Relaxed point defects in Sc2Nb2Al9Zr4Mg2 (P-6m2)

Each is one defect in a periodic cell, named by the atoms that it adds and removes. Nearby atoms may have rearranged, and its site needn't be the most stable one. Unless it was free, the lattice is the bulk crystal's, which may come from another functional.

One Sc vacancy (Al27Mg6Nb6Sc5Zr12, net moment 4.2 μB), relaxed in r2SCAN:
56
Lattice="-8.0539 -4.6499 0 8.0539 -4.6499 0 0 0 13.977" pbc="T T T"
Sc 0.108 -6.262 0
Sc -5.369 -6.075 0
Sc 0 -3.1 0
Sc 5.369 -3.1 0
Sc -2.793 -1.612 0
Nb -2.589 -4.705 1.201
Nb 2.685 -4.54 1.201
Nb -0.095 -0.055 1.201
Al -4.001 -6.972 2.541
Al -1.353 -6.999 2.541
Al 0.016 -4.629 2.541
Al 5.354 -4.629 2.541
Al -1.332 -2.349 2.541
Al 1.316 -2.322 2.541
Al 1.38 -6.997 2.567
Al -5.369 -4.606 2.567
Al -4.065 -2.347 2.567
Zr 2.685 -4.656 4.192
Zr -8.048 -4.647 4.192
Zr -2.69 -4.647 4.192
Mg -0.001 -6.2 4.786
Mg 2.685 -1.551 4.786
Mg -2.684 -1.55 4.786
Zr 0 -3.1 5.35
Zr 5.369 -3.1 5.35
Zr -5.369 -3.1 5.362
Al -0.009 -7.803 6.988
Al -3.976 -5.406 6.988
Al -1.387 -5.399 6.988
Al 1.384 -5.39 6.988
Al 3.985 -5.39 6.988
Al -2.675 -3.153 6.988
Al 2.685 -3.151 6.988
Al 1.291 -0.756 6.988
Al -1.298 -0.749 6.988
Zr -5.369 -3.1 8.615
Zr 0 -3.1 8.627
Zr 5.369 -3.1 8.627
Mg -0.001 -6.2 9.191
Mg 2.685 -1.551 9.191
Mg -2.684 -1.55 9.191
Zr 2.685 -4.656 9.785
Zr -8.048 -4.647 9.785
Zr -2.69 -4.647 9.785
Al -4.001 -6.972 11.436
Al -1.353 -6.999 11.436
Al 1.38 -6.997 11.41
Al -5.369 -4.606 11.41
Al 0.016 -4.629 11.436
Al 5.354 -4.629 11.436
Al -4.065 -2.347 11.41
Al -1.332 -2.349 11.436
Al 1.316 -2.322 11.436
Nb -2.589 -4.705 12.776
Nb 2.685 -4.54 12.776
Nb -0.095 -0.055 12.776

One Mg vacancy (Al27Mg5Nb6Sc6Zr12, net moment 6.7 μB), relaxed in r2SCAN:
56
Lattice="-8.0539 -4.6499 0 8.0539 -4.6499 0 0 0 13.977" pbc="T T T"
Sc -2.67 -7.741 0.014
Sc 2.67 -7.741 0.014
Sc 0 -6.2 0.034
Sc 0 -3.117 0.014
Sc -2.685 -1.55 0.012
Sc 2.685 -1.55 0.012
Nb 0 -9.296 1.244
Nb -2.681 -4.652 1.244
Nb 2.681 -4.652 1.244
Al -3.989 -6.983 2.578
Al 3.989 -6.983 2.578
Al -5.381 -4.613 2.578
Al 5.381 -4.613 2.578
Al -1.317 -2.354 2.578
Al 1.317 -2.354 2.578
Al -1.336 -6.971 2.715
Al 1.336 -6.971 2.715
Al 0 -4.657 2.715
Zr -2.694 -4.645 4.216
Zr 2.694 -4.645 4.216
Zr 0 -0.01 4.216
Mg -2.685 -1.55 4.8
Mg 2.685 -1.55 4.8
Zr -5.358 -3.107 5.377
Zr 0 -3.087 5.377
Zr 5.358 -3.107 5.377
Al 0 -7.754 6.817
Al -1.346 -5.423 6.817
Al 1.346 -5.423 6.817
Al -6.762 -5.374 6.988
Al -3.958 -5.407 6.988
Al 3.958 -5.407 6.988
Al 6.762 -5.374 6.988
Al -2.665 -3.169 6.988
Al 2.665 -3.169 6.988
Zr -2.683 -7.749 8.581
Zr 2.683 -7.749 8.581
Zr 0 -3.102 8.581
Mg 0 -6.2 9.107
Mg -2.685 -1.55 9.178
Mg 2.685 -1.55 9.178
Zr 0 -9.293 9.737
Zr -2.679 -4.653 9.737
Zr 2.679 -4.653 9.737
Al -1.362 -6.986 11.388
Al 1.362 -6.986 11.388
Al -5.37 -4.621 11.411
Al 0 -4.628 11.388
Al 5.37 -4.621 11.411
Al -4.052 -2.339 11.411
Al -1.318 -2.34 11.411
Al 1.318 -2.34 11.411
Al 4.052 -2.339 11.411
Nb 0 -9.294 12.761
Nb -2.679 -4.653 12.761
Nb 2.679 -4.653 12.761

One Zr vacancy (Al27Mg6Nb6Sc6Zr11, net moment 2 μB), relaxed in r2SCAN:
56
Lattice="-8.0539 -4.6499 0 8.0539 -4.6499 0 0 0 13.977" pbc="T T T"
Sc 0 -6.203 0.008
Sc -5.378 -3.105 0.002
Sc 0 -3.089 0.002
Sc 5.378 -3.105 0.002
Sc -2.682 -1.548 0.008
Sc 2.682 -1.548 0.008
Nb -2.685 -4.65 1.205
Nb 2.685 -4.65 1.205
Nb 0 0 1.33
Al -1.383 -6.954 2.538
Al 1.383 -6.954 2.538
Al -5.331 -4.625 2.538
Al 5.331 -4.625 2.538
Al -1.34 -2.37 2.538
Al 1.34 -2.37 2.538
Al 0 -4.618 2.575
Al -4.055 -2.341 2.575
Al 4.055 -2.341 2.575
Zr -2.685 -4.65 4.217
Zr 2.685 -4.65 4.217
Mg 0 -6.211 4.786
Mg -2.675 -1.545 4.786
Mg 2.675 -1.545 4.786
Zr -5.42 -3.129 5.357
Zr 5.42 -3.129 5.357
Zr 0 -3.041 5.357
Al -3.971 -5.415 6.977
Al -1.379 -5.382 6.977
Al 1.379 -5.382 6.977
Al 3.971 -5.415 6.977
Al -2.704 -3.153 6.977
Al 2.704 -3.153 6.977
Al 0 -7.797 7.071
Al -1.301 -0.751 7.071
Al 1.301 -0.751 7.071
Zr -5.379 -3.105 8.601
Zr 0 -3.089 8.601
Zr 5.379 -3.105 8.601
Mg 0 -6.178 9.198
Mg -2.704 -1.561 9.198
Mg 2.704 -1.561 9.198
Zr -2.685 -4.65 9.759
Zr 2.685 -4.65 9.759
Zr 0 0 9.82
Al -1.367 -6.988 11.417
Al 1.367 -6.988 11.417
Al -5.369 -4.622 11.417
Al 0 -4.618 11.41
Al 5.369 -4.622 11.417
Al -4.055 -2.341 11.41
Al -1.319 -2.339 11.417
Al 1.319 -2.339 11.417
Al 4.055 -2.341 11.41
Nb -2.685 -4.65 12.74
Nb 2.685 -4.65 12.74
Nb 0 0 12.82

One Nb vacancy (Al27Mg6Nb5Sc6Zr12, net moment 2.1 μB), relaxed in r2SCAN:
56
Lattice="-8.0539 -4.6499 0 8.0539 -4.6499 0 0 0 13.977" pbc="T T T"
Sc 0 -6.198 0.037
Sc -5.371 -3.101 0.033
Sc 0 -3.098 0.033
Sc 5.371 -3.101 0.033
Sc -2.687 -1.552 0.037
Sc 2.687 -1.552 0.037
Nb -2.685 -4.65 1.238
Nb 2.685 -4.65 1.238
Zr 0 0 1.446
Al -1.405 -6.925 2.584
Al 1.405 -6.925 2.584
Al -5.294 -4.621 2.584
Al 0 -4.624 2.617
Al 5.294 -4.621 2.584
Al -1.354 -2.405 2.584
Al 1.354 -2.405 2.584
Al -4.05 -2.338 2.617
Al 4.049 -2.338 2.617
Zr -2.685 -4.65 4.255
Zr 2.685 -4.65 4.255
Mg 0 -6.221 4.823
Mg -2.667 -1.54 4.823
Mg 2.667 -1.54 4.823
Zr -5.417 -3.128 5.395
Zr 5.417 -3.128 5.395
Zr 0 -3.045 5.395
Al -3.972 -5.414 7.011
Al -1.38 -5.383 7.011
Al 1.379 -5.383 7.011
Al 3.972 -5.414 7.011
Al -2.703 -3.154 7.011
Al 2.703 -3.154 7.011
Al 0 -7.798 7.104
Al -1.301 -0.752 7.104
Al 1.301 -0.752 7.104
Zr -5.376 -3.104 8.629
Zr 0 -3.093 8.629
Zr 5.376 -3.104 8.629
Mg 0 -6.18 9.231
Mg -2.703 -1.561 9.231
Mg 2.703 -1.561 9.231
Zr -2.685 -4.65 9.797
Zr 2.685 -4.65 9.797
Zr 0 0 9.845
Al 0 -4.617 11.439
Al -4.056 -2.342 11.439
Al 4.056 -2.342 11.439
Al -1.363 -6.994 11.451
Al 1.363 -6.994 11.451
Al -5.375 -4.623 11.451
Al 5.375 -4.623 11.451
Al -1.316 -2.334 11.451
Al 1.316 -2.334 11.451
Nb -2.685 -4.65 12.769
Nb 2.685 -4.65 12.769
Nb 0 0 12.774

One Al vacancy (Al26Mg6Nb6Sc6Zr12, net moment 7.9 μB), relaxed in r2SCAN:
56
Lattice="-8.0539 -4.6499 0 8.0539 -4.6499 0 0 0 13.977" pbc="T T T"
Sc -2.69 -7.743 0
Sc 2.658 -7.734 0
Sc -0.008 -6.195 0
Sc 5.355 -6.186 0
Sc -0.009 -3.098 0
Sc 2.665 -1.545 0
Nb -0.009 -9.293 1.229
Nb -2.697 -4.643 1.219
Nb 2.674 -4.646 1.229
Al -1.373 -6.985 2.597
Al 1.34 -6.973 2.638
Al 3.985 -6.977 2.569
Al -5.388 -4.613 2.569
Al -0.007 -4.618 2.597
Al 5.359 -4.622 2.58
Al -1.321 -2.325 2.562
Al 1.314 -2.33 2.58
Al 4.038 -2.343 2.562
Zr -2.724 -4.627 4.167
Zr -0.003 -9.28 4.25
Zr 2.666 -4.658 4.25
Mg -5.328 -6.187 4.812
Mg -2.675 -1.592 4.812
Mg -0.142 -6.118 4.927
Zr 5.348 -3.184 5.355
Zr -5.35 -3.111 5.396
Zr 0.062 -3.04 5.355
Al -0.006 -7.824 6.988
Al -3.72 -5.515 6.988
Al -6.708 -5.386 6.988
Al 1.403 -5.383 6.988
Al 3.995 -5.447 6.988
Al -2.453 -3.321 6.988
Al 2.737 -3.165 6.988
Al -1.26 -0.787 6.988
Zr 5.348 -3.184 8.622
Zr -5.35 -3.111 8.581
Zr 0.062 -3.04 8.622
Mg -0.142 -6.118 9.05
Mg -5.328 -6.187 9.165
Mg -2.675 -1.592 9.165
Zr -0.003 -9.28 9.727
Zr 2.666 -4.658 9.727
Zr -2.724 -4.627 9.81
Al 1.34 -6.973 11.339
Al -1.373 -6.985 11.38
Al 3.985 -6.977 11.408
Al -5.388 -4.613 11.408
Al -0.007 -4.618 11.38
Al 5.359 -4.622 11.397
Al -1.321 -2.325 11.415
Al 1.314 -2.33 11.397
Al 4.038 -2.343 11.415
Nb -0.009 -9.293 12.748
Nb 2.674 -4.646 12.748
Nb -2.697 -4.643 12.758
